Relaxed surfaces of YClTl2Sb4O12 (P-31c)

Miller indices refer to the conventional cell with roughly a = 5.3 Å, c = 26.5 Å. A slab's termination, or an adsorbate's site, needn't be the most stable one. Unless it was free, the lattice is the bulk crystal's, which may come from another functional.

A (0001) slab (4 Cl, 48 O, 16 Sb, 8 Tl and 4 Y atoms), relaxed in r2SCAN+rVV10:
80
Lattice="5.2589 0 0 0 9.1086 0 0 0 41.8155" pbc="T T F"
Cl 0.018 9.001 7.851
Tl 2.65 1.307 8.694
Tl 5.232 6.319 8.822
O 0.682 1.512 10.784
O 3.634 3.231 10.754
O 1.003 4.373 10.763
O 3.283 6.093 10.768
O 0.969 7.751 10.807
O 3.587 8.919 10.792
Sb 5.248 0.009 11.806
Sb 0.015 3.041 11.793
Sb 2.645 4.549 11.795
Sb 2.62 7.588 11.845
O 4.523 1.528 12.949
O 4.324 4.435 12.943
O 1.692 3.165 12.951
O 1.912 6.058 12.968
O 4.308 7.722 12.967
O 1.664 8.98 12.97
Y 2.631 1.526 14.268
Y 0.003 6.067 14.274
O 0.731 1.515 15.582
O 3.579 3.17 15.583
O 0.958 4.43 15.585
O 3.364 6.069 15.586
O 0.946 7.717 15.585
O 3.583 8.987 15.583
Sb 0.001 0.001 16.743
Sb 0.003 3.037 16.72
Sb 2.633 4.556 16.748
Sb 2.631 7.592 16.719
O 4.593 1.527 17.762
O 1.646 3.213 17.763
O 4.289 4.37 17.764
O 1.965 6.082 17.764
O 4.272 7.771 17.763
O 1.655 8.925 17.761
Tl 2.63 1.514 19.73
Tl 0.001 6.077 19.727
Cl 5.256 0.002 20.908
Cl 2.632 4.552 20.908
Tl 5.258 3.041 22.086
Tl 2.628 7.586 22.088
O 3.6 0.185 24.051
O 0.984 1.341 24.053
O 3.295 3.028 24.054
O 0.974 4.738 24.054
O 3.617 5.892 24.053
O 0.664 7.581 24.052
Sb 2.626 1.518 25.096
Sb 2.629 4.553 25.073
Sb 5.258 6.071 25.097
Sb 5.255 9.107 25.068
O 1.671 0.125 26.23
O 4.309 1.384 26.233
O 1.899 3.04 26.233
O 4.305 4.676 26.232
O 1.683 5.945 26.231
O 4.525 7.594 26.229
Y 5.257 3.028 27.547
Y 2.626 7.596 27.542
O 0.965 4.683 28.845
O 3.581 5.941 28.848
O 0.717 7.605 28.848
O 3.565 0.119 28.872
O 0.938 1.389 28.865
O 3.365 3.026 28.866
Sb 5.243 0.005 30.021
Sb 2.614 1.513 30.022
Sb 2.641 4.545 30.01
Sb 0.009 6.075 29.971
O 1.947 3.042 31.031
O 4.301 4.744 31.023
O 1.66 5.912 31.008
O 4.605 7.57 31.048
O 1.627 0.182 31.052
O 4.254 1.323 31.062
Tl 2.656 7.344 32.993
Tl 5.239 3.247 33.121
Cl 2.611 4.662 33.965

A (11-20) slab (10 Cl, 120 O, 40 Sb, 20 Tl and 10 Y atoms), relaxed in r2SCAN+rVV10:
200
Lattice="9.1086 0 0 0 26.5155 0 0 0 27.7934" pbc="T T F"
O 4.479 8.497 7.387
O 1.247 8.552 7.425
O 4.63 21.755 7.387
O 7.862 21.81 7.425
O 1.172 5.541 7.748
O 4.504 5.531 7.745
O 7.41 9.424 7.669
O 4.604 18.789 7.745
O 7.937 18.799 7.748
O 1.699 22.682 7.669
O 7.391 5.74 7.969
O 1.718 18.998 7.969
Y 2.85 6.952 8.32
Y 6.258 20.21 8.32
Tl 2.641 11.59 8.388
Tl 6.467 24.848 8.388
Tl 2.774 1.505 8.511
Tl 6.335 14.762 8.511
Sb 5.878 4.636 8.624
Sb 8.907 4.635 8.617
Sb 5.852 8.681 8.625
Sb 8.96 8.7 8.646
Sb 0.202 17.893 8.617
Sb 3.23 17.894 8.624
Sb 3.256 21.938 8.625
Sb 0.149 21.958 8.646
O 7.393 3.323 8.65
O 1.715 16.581 8.65
Cl 0.004 13.113 8.773
Cl 9.105 26.371 8.773
O 0.982 3.282 9.478
O 4.7 3.275 9.466
O 4.408 16.533 9.466
O 8.127 16.539 9.478
O 7.406 7.794 9.594
O 1.702 21.052 9.594
O 1.17 7.687 9.885
O 4.522 7.705 9.875
O 7.939 20.944 9.885
O 4.587 20.963 9.875
O 5.631 10.039 10.011
O 3.478 23.296 10.011
O 0.085 10.033 10.059
O 9.024 23.29 10.059
Cl 4.486 13.196 10.285
Cl 4.623 26.454 10.285
O 5.874 5.312 10.491
O 8.918 5.327 10.478
O 2.835 10.052 10.506
O 0.191 18.585 10.478
O 3.234 18.57 10.491
O 6.273 23.31 10.506
O 2.855 5.321 10.554
O 6.254 18.579 10.554
Tl 7.44 1.314 10.904
Tl 1.668 14.571 10.904
Tl 7.424 11.978 11.102
Tl 1.685 25.235 11.102
Sb 4.358 4.145 11.205
Sb 1.332 4.186 11.201
Sb 4.75 17.403 11.205
Sb 7.776 17.444 11.201
Sb 1.329 9.062 11.283
Sb 4.382 9.105 11.256
Sb 7.779 22.32 11.283
Sb 4.726 22.362 11.256
Y 7.395 6.659 11.557
Y 1.713 19.917 11.557
O 2.829 3.008 11.717
O 6.279 16.266 11.717
O 0.071 3.035 12.189
O 5.615 3.01 12.216
O 2.865 8.069 12.15
O 3.494 16.268 12.216
O 9.037 16.293 12.189
O 6.244 21.326 12.15
O 5.771 8.058 12.305
O 9.028 8.055 12.323
O 0.081 21.313 12.323
O 3.337 21.316 12.305
O 1.121 10.263 12.829
O 4.607 10.287 12.807
O 4.502 23.545 12.807
O 7.988 23.521 12.829
O 1.215 5.213 12.96
O 4.469 5.198 12.96
O 4.64 18.456 12.96
O 7.894 18.471 12.96
O 7.397 5.18 13.227
O 1.711 18.438 13.227
O 7.397 10.298 13.308
O 1.712 23.556 13.308
Tl 2.774 1.188 13.804
Tl 6.335 14.445 13.804
Cl 0 0 13.897
Sb 5.856 4.005 13.873
Sb 8.938 3.992 13.862
Y 2.853 6.629 13.897
Sb 5.856 9.253 13.921
Sb 8.938 9.265 13.931
Cl 0 13.258 13.897
Sb 0.171 17.25 13.862
Sb 3.252 17.263 13.873
Y 6.255 19.887 13.897
Sb 0.171 22.523 13.931
Sb 3.252 22.51 13.921
Tl 2.774 12.07 13.989
Tl 6.335 25.328 13.989
O 7.397 2.959 14.485
O 1.712 16.217 14.485
O 7.397 8.078 14.566
O 1.711 21.335 14.566
O 1.215 8.044 14.833
O 4.469 8.06 14.833
O 4.64 21.317 14.833
O 7.894 21.302 14.833
O 1.121 2.995 14.964
O 4.607 2.97 14.987
O 4.502 16.228 14.987
O 7.988 16.253 14.964
O 5.771 5.199 15.488
O 9.028 5.203 15.47
O 0.081 18.461 15.47
O 3.337 18.457 15.488
O 2.865 5.189 15.643
O 0.071 10.223 15.604
O 5.615 10.247 15.577
O 6.244 18.447 15.643
O 3.494 23.505 15.577
O 9.037 23.48 15.604
O 2.829 10.25 16.077
O 6.279 23.507 16.077
Y 7.395 6.598 16.236
Y 1.713 19.856 16.236
Sb 1.329 4.196 16.511
Sb 4.382 4.153 16.538
Sb 4.726 17.411 16.538
Sb 7.779 17.454 16.511
Sb 1.332 9.072 16.592
Sb 4.358 9.113 16.589
Sb 7.776 22.33 16.592
Sb 4.75 22.37 16.589
Tl 7.424 1.28 16.692
Tl 1.685 14.538 16.692
Tl 7.44 11.944 16.89
Tl 1.668 25.202 16.89
O 2.855 7.937 17.239
O 6.254 21.194 17.239
O 2.835 3.206 17.287
O 5.874 7.945 17.303
O 8.918 7.931 17.315
O 6.273 16.463 17.287
O 0.191 21.189 17.315
O 3.234 21.203 17.303
Cl 4.486 0.061 17.509
Cl 4.623 13.319 17.509
O 0.085 3.225 17.734
O 9.024 16.483 17.734
O 5.631 3.219 17.782
O 3.478 16.477 17.782
O 1.17 5.571 17.909
O 4.522 5.553 17.918
O 4.587 18.811 17.918
O 7.939 18.829 17.909
O 7.406 5.463 18.199
O 1.702 18.721 18.199
O 0.982 9.976 18.316
O 4.7 9.982 18.327
O 4.408 23.24 18.327
O 8.127 23.234 18.316
Cl 0.004 0.144 19.02
Cl 9.105 13.402 19.02
Sb 8.96 4.558 19.147
O 7.393 9.935 19.143
Sb 0.149 17.816 19.147
O 1.715 23.193 19.143
Sb 5.852 4.577 19.169
Sb 5.878 8.621 19.17
Sb 8.907 8.623 19.177
Sb 3.256 17.835 19.169
Sb 0.202 21.881 19.177
Sb 3.23 21.879 19.17
Tl 2.774 11.753 19.283
Tl 6.335 25.011 19.283
Tl 2.641 1.668 19.405
Tl 6.467 14.926 19.405
Y 2.85 6.306 19.473
Y 6.258 19.564 19.473
O 7.391 7.518 19.825
O 1.718 20.776 19.825
O 1.172 7.717 20.045
O 4.504 7.727 20.048
O 4.604 20.984 20.048
O 7.937 20.974 20.045
O 7.41 3.833 20.124
O 1.699 17.091 20.124
O 1.247 4.705 20.369
O 4.479 4.761 20.407
O 4.63 18.018 20.407
O 7.862 17.963 20.369

A (2-1-12) slab (10 Cl, 120 O, 40 Sb, 20 Tl and 10 Y atoms), relaxed in r2SCAN+rVV10 with the first 74 atoms held:
200
Lattice="9.1086 0 0 0 27.0319 0 0 0 28.196" pbc="T T F"
O 0.185 2.377 11.795
O 5.895 2.375 11.809
O 4.369 15.893 11.795
O 7.767 15.891 11.809
Sb 1.518 8.391 11.995
Sb 4.554 8.417 12
Sb 0 21.933 12
Sb 3.036 21.907 11.995
O 3.041 7.136 12.49
O 1.513 20.652 12.49
Tl 7.591 11.342 12.58
Tl 6.072 24.858 12.58
O 0.125 7.092 12.71
O 5.943 7.094 12.702
O 4.43 20.608 12.71
O 7.72 20.61 12.702
Cl 4.554 12.493 12.808
Cl 0 26.009 12.808
O 1.389 4.376 12.915
O 4.679 4.378 12.907
O 3.166 17.892 12.915
O 8.984 17.894 12.907
Tl 3.036 0.128 13.037
Tl 1.518 13.644 13.037
O 7.595 4.334 13.127
O 6.068 17.85 13.127
Sb 0 3.053 13.617
Sb 6.072 3.079 13.622
Sb 4.554 16.569 13.617
Sb 7.591 16.595 13.622
O 1.341 9.095 13.808
O 4.739 9.092 13.822
O 3.213 22.611 13.808
O 8.924 22.608 13.822
O 7.583 1.926 14.074
Y 3.036 5.479 14.098
O 7.583 9.033 14.122
O 6.08 15.442 14.074
Y 1.518 18.995 14.098
O 6.08 22.549 14.122
O 1.341 1.863 14.388
O 4.739 1.866 14.374
O 3.213 15.379 14.388
O 8.924 15.382 14.374
Sb 0 7.905 14.579
Sb 6.072 7.879 14.574
Sb 4.554 21.421 14.579
Sb 7.591 21.395 14.574
O 7.595 6.624 15.069
O 6.068 20.14 15.069
Tl 3.036 10.831 15.159
Tl 1.518 24.347 15.159
O 1.389 6.582 15.281
O 4.679 6.581 15.289
O 3.166 20.098 15.281
O 8.984 20.097 15.289
Cl 0 11.981 15.388
Cl 4.554 25.497 15.388
O 0.125 3.866 15.486
O 5.943 3.865 15.494
O 4.43 17.382 15.486
O 7.72 17.381 15.494
Tl 6.072 13.132 15.616
Tl 7.591 26.648 15.616
O 3.041 3.823 15.706
O 1.513 17.339 15.706
Sb 4.554 2.541 16.196
Sb 1.518 2.567 16.201
Sb 0 16.057 16.196
Sb 3.036 16.083 16.201
O 0.185 8.581 16.401
O 5.895 8.583 16.387
O 4.369 22.097 16.401
O 7.767 22.099 16.387
O 1.375 5.632 7.847
O 3.147 19.043 7.821
O 8.974 19.061 7.832
O 4.732 5.593 7.86
O 3.222 22.135 8.017
O 9.008 22.145 8.037
Tl 3.057 1.191 8.087
O 7.604 5.731 8.115
O 4.574 8.782 8.148
O 6.055 19.218 8.082
O 1.386 8.983 8.15
O 7.62 3.226 8.277
O 6.071 16.72 8.292
Cl 0.421 26.94 8.326
Tl 1.329 14.722 8.431
Sb 0.019 4.522 8.509
Sb 6.101 4.498 8.52
Sb 4.539 18.009 8.499
Sb 7.581 18.026 8.499
O 7.538 9.615 8.58
O 6.097 23.112 8.589
Y 1.524 20.384 8.67
Y 3.068 6.705 8.787
Tl 2.973 10.75 8.945
O 4.917 3.027 9.136
O 1.221 3.068 9.129
O 8.745 16.514 9.146
O 3.39 16.506 9.157
Tl 1.793 24.585 9.201
Sb 6.01 8.636 9.348
Sb 4.54 22.143 9.334
Sb 7.657 22.147 9.322
Sb 0.003 8.71 9.376
O 7.583 7.555 10.011
O 6.096 21.027 9.989
Cl 4.107 26.383 10.125
Cl 0.005 12.917 10.187
O 1.329 7.419 10.268
O 4.744 7.367 10.319
O 3.191 20.904 10.293
O 8.965 20.908 10.308
O 4.518 18.404 10.441
O 7.618 18.39 10.444
Tl 7.655 0.56 10.489
O 0.042 4.901 10.452
O 3.053 4.864 10.515
O 6.056 4.883 10.457
Tl 6.06 14.258 10.547
O 1.511 18.36 10.535
Sb 1.515 3.615 11.003
Sb 4.574 3.594 10.998
O 5.793 9.63 11.014
Sb 3.041 17.139 11.003
Sb 9.1 17.128 11.002
O 4.318 23.098 11.034
O 7.858 23.134 11.007
O 0.233 9.62 11.084
O 3.034 2.421 11.348
O 1.519 15.904 11.301
O 3.025 9.512 11.435
O 1.529 23.058 11.533
Y 6.07 19.519 11.65
Y 7.593 5.994 11.658
Y 7.593 4.965 16.538
Y 6.07 18.471 16.546
O 1.529 14.932 16.663
O 3.025 1.446 16.761
O 3.034 8.537 16.848
O 1.519 22.086 16.895
O 0.233 1.339 17.112
O 5.793 1.328 17.182
Sb 1.515 7.343 17.193
Sb 4.574 7.364 17.198
O 4.318 14.892 17.162
O 7.858 14.857 17.189
Sb 3.041 20.852 17.193
Sb 9.1 20.863 17.194
Tl 6.06 23.732 17.649
O 0.042 6.057 17.744
O 3.053 6.094 17.681
O 6.056 6.076 17.739
Tl 7.655 10.399 17.707
O 1.511 19.63 17.661
O 4.518 19.586 17.755
O 7.618 19.601 17.752
O 1.329 3.54 17.928
O 4.744 3.591 17.877
O 3.191 17.086 17.903
O 8.965 17.082 17.888
Cl 0.005 25.074 18.009
Cl 4.107 11.607 18.071
O 7.583 3.403 18.185
O 6.096 16.963 18.207
Sb 0.003 2.249 18.82
Sb 6.01 2.322 18.848
Sb 4.54 15.847 18.862
Sb 7.657 15.843 18.874
Tl 1.793 13.405 18.995
O 3.39 21.484 19.039
O 8.745 21.477 19.05
O 1.221 7.89 19.067
O 4.917 7.931 19.06
Tl 2.973 0.208 19.251
Y 3.068 4.253 19.409
Y 1.524 17.606 19.526
O 7.538 1.343 19.616
O 6.097 14.878 19.607
Sb 0.019 6.436 19.687
Sb 6.101 6.46 19.676
Sb 4.539 19.981 19.697
Sb 7.581 19.965 19.697
Tl 1.329 23.268 19.765
O 7.62 7.733 19.919
Cl 0.421 11.05 19.87
O 6.071 21.271 19.904
O 1.386 1.975 20.046
O 4.574 2.177 20.048
O 7.604 5.228 20.081
Tl 3.057 9.768 20.109
O 6.055 18.772 20.114
O 9.008 15.845 20.159
O 3.222 15.855 20.179
O 1.375 5.327 20.349
O 4.732 5.366 20.336
O 3.147 18.947 20.375
O 8.974 18.929 20.364

A (11-22) slab (10 Cl, 120 O, 40 Sb, 20 Tl and 10 Y atoms), relaxed in r2SCAN+rVV10 with the first 78 atoms held:
200
Lattice="9.1086 0 0 0 27.0319 0 0 0 28.9128" pbc="T T F"
O 3.041 8.443 12.338
O 1.513 21.959 12.338
Sb 1.518 4.613 12.353
Sb 4.554 4.587 12.358
Sb 0 18.103 12.358
Sb 3.036 18.129 12.353
O 5.943 8.485 12.55
O 7.72 22.001 12.55
O 0.125 8.486 12.558
O 4.43 22.002 12.558
O 1.341 10.757 12.808
O 4.739 10.76 12.822
O 3.213 24.273 12.808
O 8.924 24.275 12.822
Tl 7.591 1.662 12.939
Tl 6.072 15.178 12.939
O 7.583 10.819 13.123
O 6.08 24.335 13.123
Cl 4.554 0.512 13.167
O 3.028 3.72 13.211
Cl 0 14.028 13.167
O 1.526 17.236 13.211
Tl 3.036 12.877 13.395
Tl 1.518 26.393 13.395
O 0.185 3.78 13.512
O 5.895 3.782 13.525
O 4.369 17.295 13.512
O 7.767 17.298 13.525
O 1.389 6.054 13.784
O 4.679 6.053 13.776
O 3.166 19.57 13.784
O 8.984 19.569 13.776
O 7.595 6.096 13.996
Sb 6.072 9.926 13.98
Sb 0 9.952 13.975
O 6.068 19.612 13.996
Sb 7.591 23.442 13.98
Sb 4.554 23.468 13.975
Y 3.036 7.525 14.456
Y 1.518 21.041 14.456
Sb 0 5.099 14.938
Sb 6.072 5.125 14.932
O 7.595 8.954 14.917
Sb 4.554 18.615 14.938
Sb 7.591 18.641 14.932
O 6.068 22.47 14.917
O 1.389 8.996 15.129
O 4.679 8.998 15.137
O 3.166 22.512 15.129
O 8.984 22.514 15.137
O 0.185 11.271 15.401
O 5.895 11.268 15.388
O 4.369 24.787 15.401
O 7.767 24.784 15.388
Tl 3.036 2.174 15.518
Tl 1.518 15.69 15.518
Cl 0 1.023 15.746
O 3.028 11.331 15.702
Cl 4.554 14.539 15.746
O 1.526 24.847 15.702
O 7.583 4.231 15.79
O 6.08 17.747 15.79
Tl 7.591 13.388 15.974
Tl 6.072 26.904 15.974
O 1.341 4.294 16.104
O 4.739 4.291 16.091
O 3.213 17.81 16.104
O 8.924 17.807 16.091
O 0.125 6.564 16.355
O 5.943 6.566 16.363
O 4.43 20.08 16.355
O 7.72 20.082 16.363
O 3.041 6.608 16.575
Sb 1.518 10.437 16.56
Sb 4.554 10.463 16.554
O 1.513 20.124 16.575
Sb 0 23.979 16.554
Sb 3.036 23.953 16.56
O 1.33 7.924 7.646
O 4.709 7.93 7.643
O 8.996 21.819 7.635
Tl 1.5 23.739 7.553
O 3.098 21.762 7.672
O 7.577 9.15 7.795
O 6.054 22.688 7.786
Tl 3.45 11.779 8.397
Cl 0.822 12.939 8.55
O 1.403 5.036 8.677
O 4.669 5.071 8.667
O 3.21 18.698 8.687
O 8.958 18.717 8.675
O 7.592 5.31 8.824
Sb 0.033 8.517 8.832
Sb 6.014 8.51 8.828
O 6.083 18.883 8.844
Y 3.024 6.632 8.92
Sb 4.507 22.093 8.864
Sb 7.613 22.106 8.861
Y 1.535 20.059 9.104
Sb 6.062 4.412 9.71
Sb 9.107 4.385 9.711
Sb 4.574 17.942 9.725
Sb 7.602 17.953 9.716
O 7.575 7.742 9.869
O 6.068 21.311 9.877
O 0.228 10.062 10.033
O 5.792 10.1 9.98
O 4.284 23.647 10.019
O 7.832 23.653 10.034
O 7.576 3.139 10.085
O 6.094 16.687 10.066
O 1.377 7.776 10.226
O 4.688 7.792 10.23
O 3.228 21.293 10.238
O 8.926 21.32 10.212
O 1.524 23.701 10.436
O 3.023 10.258 10.508
Tl 2.957 1.433 10.586
Tl 7.647 12.181 10.618
Cl 4.53 13.477 10.564
Tl 1.627 14.751 10.649
Cl 9.085 26.921 10.743
Tl 6.296 25.876 10.841
O 1.19 3.285 10.914
O 4.879 3.291 10.89
O 3.374 16.863 10.876
O 8.795 16.854 10.859
O 0.033 5.536 11.318
O 6.032 5.541 11.329
O 4.528 19.087 11.339
O 7.634 19.083 11.34
O 3.04 5.532 11.41
Sb 1.514 9.363 11.388
Sb 4.552 9.388 11.386
O 1.516 19.075 11.398
Sb 0.001 22.918 11.39
Sb 3.038 22.899 11.395
Y 7.591 7.044 11.994
Y 6.075 20.562 12.005
Y 7.591 8.006 16.919
Y 6.075 21.52 16.908
Sb 1.514 5.688 17.525
Sb 4.552 5.663 17.527
O 3.04 9.518 17.503
Sb 0.001 19.165 17.523
Sb 3.038 19.183 17.518
O 1.516 23.008 17.515
O 0.033 9.515 17.595
O 6.032 9.51 17.583
O 4.528 22.996 17.574
O 7.634 23 17.572
O 1.19 11.766 17.999
O 4.879 11.76 18.023
O 3.374 25.219 18.037
Tl 6.296 16.206 18.071
O 8.795 25.228 18.054
Cl 9.085 15.162 18.17
Tl 1.627 0.3 18.263
Cl 4.53 1.573 18.349
Tl 7.647 2.87 18.295
Tl 2.957 13.617 18.327
O 3.023 4.793 18.405
O 1.524 18.381 18.477
O 1.377 7.275 18.687
O 4.688 7.259 18.683
O 3.228 20.789 18.675
O 8.926 20.762 18.701
O 7.576 11.911 18.827
O 6.094 25.395 18.847
O 0.228 4.989 18.88
O 5.792 4.951 18.933
O 4.284 18.435 18.894
O 7.832 18.429 18.878
O 7.575 7.308 19.044
O 6.068 20.771 19.035
Sb 6.062 10.639 19.203
Sb 9.107 10.666 19.202
Sb 4.574 24.141 19.188
Sb 7.602 24.129 19.196
Y 1.535 22.024 19.809
Y 3.024 8.419 19.992
Sb 4.507 19.989 20.049
Sb 0.033 6.534 20.081
Sb 6.014 6.541 20.085
O 7.592 9.741 20.089
Sb 7.613 19.976 20.052
O 6.083 23.199 20.069
O 1.403 10.015 20.235
O 4.669 9.979 20.246
O 3.21 23.385 20.226
O 8.958 23.366 20.238
Cl 0.822 2.111 20.362
Tl 3.45 3.272 20.516
O 7.577 5.901 21.118
O 6.054 19.394 21.127
O 3.098 20.32 21.241
O 1.33 7.127 21.267
O 4.709 7.12 21.27
O 8.996 20.264 21.278
Tl 1.5 18.343 21.36

A (10-12) slab (6 Cl, 72 O, 24 Sb, 12 Tl and 6 Y atoms), relaxed in r2SCAN+rVV10 with the first 43 atoms held:
120
Lattice="5.2589 0 0 0 28.0363 0 0 0 28.1758" pbc="T T F"
O 4.313 17.116 11.839
O 4.285 8.151 11.911
O 1.9 3.057 11.957
Tl 0 12.662 12.051
O 1.655 22.049 12.261
Y 0 4.296 12.388
O 3.297 14.523 12.682
O 0.946 19.598 12.692
O 3.359 5.539 12.81
O 0.988 0.445 12.857
Sb 2.629 1.489 13.029
Cl 2.629 11.059 13.106
Cl 0 25.077 13.106
Sb 2.629 20.629 13.183
O 1.9 16.579 13.402
O 4.271 21.673 13.355
O 4.313 2.52 13.52
O 1.962 7.595 13.529
Y 0 17.821 13.824
O 3.603 0.069 13.951
Tl 0 9.456 14.16
O 0.974 13.967 14.3
O 3.359 19.061 14.254
O 0.946 5.002 14.372
Sb 0 0.971 14.456
Sb 2.629 14.989 14.456
Sb 2.629 6.117 14.619
O 1.676 2.11 14.715
Tl 2.629 25.693 14.923
O 4.305 16.047 14.951
O 1.962 21.125 14.95
O 4.271 7.047 15.125
O 3.617 13.591 15.394
O 3.583 4.591 15.568
Tl 0 22.981 15.596
O 0.668 27.549 15.569
O 0.954 18.529 15.804
Sb 0 14.521 15.9
Sb 0 5.649 16.063
O 1.684 15.636 16.147
Sb 2.629 19.668 16.063
O 1.655 6.671 16.219
O 4.529 1.577 16.265
O 4.423 4.57 7.706
Tl 2.894 15.539 7.8
O 1.517 22.137 7.947
O 4.482 23.519 7.94
O 3.809 20.61 8.234
O 0.652 15.745 8.329
Tl 2.481 23.92 8.326
Y 2.568 5.766 8.382
O 3.502 2.008 8.508
O 0.877 7.024 8.625
Sb 5.042 3.169 8.799
Sb 5.073 21.855 8.782
Cl 2.098 26.231 8.762
O 4.251 17.804 9.142
O 1.575 4.032 9.238
O 0.828 1.63 9.401
O 4.512 9.301 9.432
Cl 2.105 12.141 9.495
Y 2.79 19.266 9.626
Sb 0.005 16.435 10.021
O 0.768 20.475 9.996
Sb 2.488 2.392 10.13
O 3.6 6.53 10.079
O 3.64 15.258 10.07
Sb 0.041 7.722 10.201
O 4.156 3.604 10.485
O 4.598 22.563 10.534
O 1.679 17.468 10.559
Tl 3.18 10.341 10.698
O 1.69 8.605 10.91
Tl 5.043 26.872 11.006
O 0.969 15.067 11.137
O 3.169 0.94 11.201
O 0.954 6.145 11.259
O 3.609 20.009 11.528
Sb 2.636 16.01 11.587
Sb 0.024 21.161 11.743
Sb 2.636 7.095 11.785
O 4.27 20.593 16.632
Y 2.581 2.718 16.989
O 0.814 4.14 17.018
O 3.57 18.148 16.988
O 0.677 13.081 17.075
O 3.608 26.778 17.055
Cl 4.721 10.155 17.153
Sb 5.173 27.994 17.331
Sb 5.252 19.139 17.509
Tl 2.083 11.208 17.67
O 4.511 15.096 17.668
O 1.639 20.207 17.661
Cl 2.824 23.535 17.685
O 1.644 0.821 17.811
O 4.756 6.166 17.888
Y 2.637 16.359 18.162
O 0.841 26.501 18.253
Tl 2.708 7.584 18.526
O 0.676 17.556 18.526
O 3.799 3.558 18.634
Sb 2.61 27.283 18.656
O 4.089 0.575 18.836
Sb 0.219 4.604 18.939
O 3.569 12.516 18.918
Sb 5.241 13.626 18.872
O 1.308 3.034 19.312
O 1.658 14.674 19.343
O 4.727 19.685 19.338
O 1.866 5.533 19.588
O 1.053 12.143 19.594
Tl 2.638 21.434 19.592
Tl 4.903 24.747 19.736
O 3.36 17.291 19.939
O 3.007 26.212 20.11
Sb 5.068 17.969 20.342
Sb 2.84 3.96 20.4
O 4.354 14.425 20.393
Sb 2.634 13.328 20.523
O 4.54 5.08 20.555
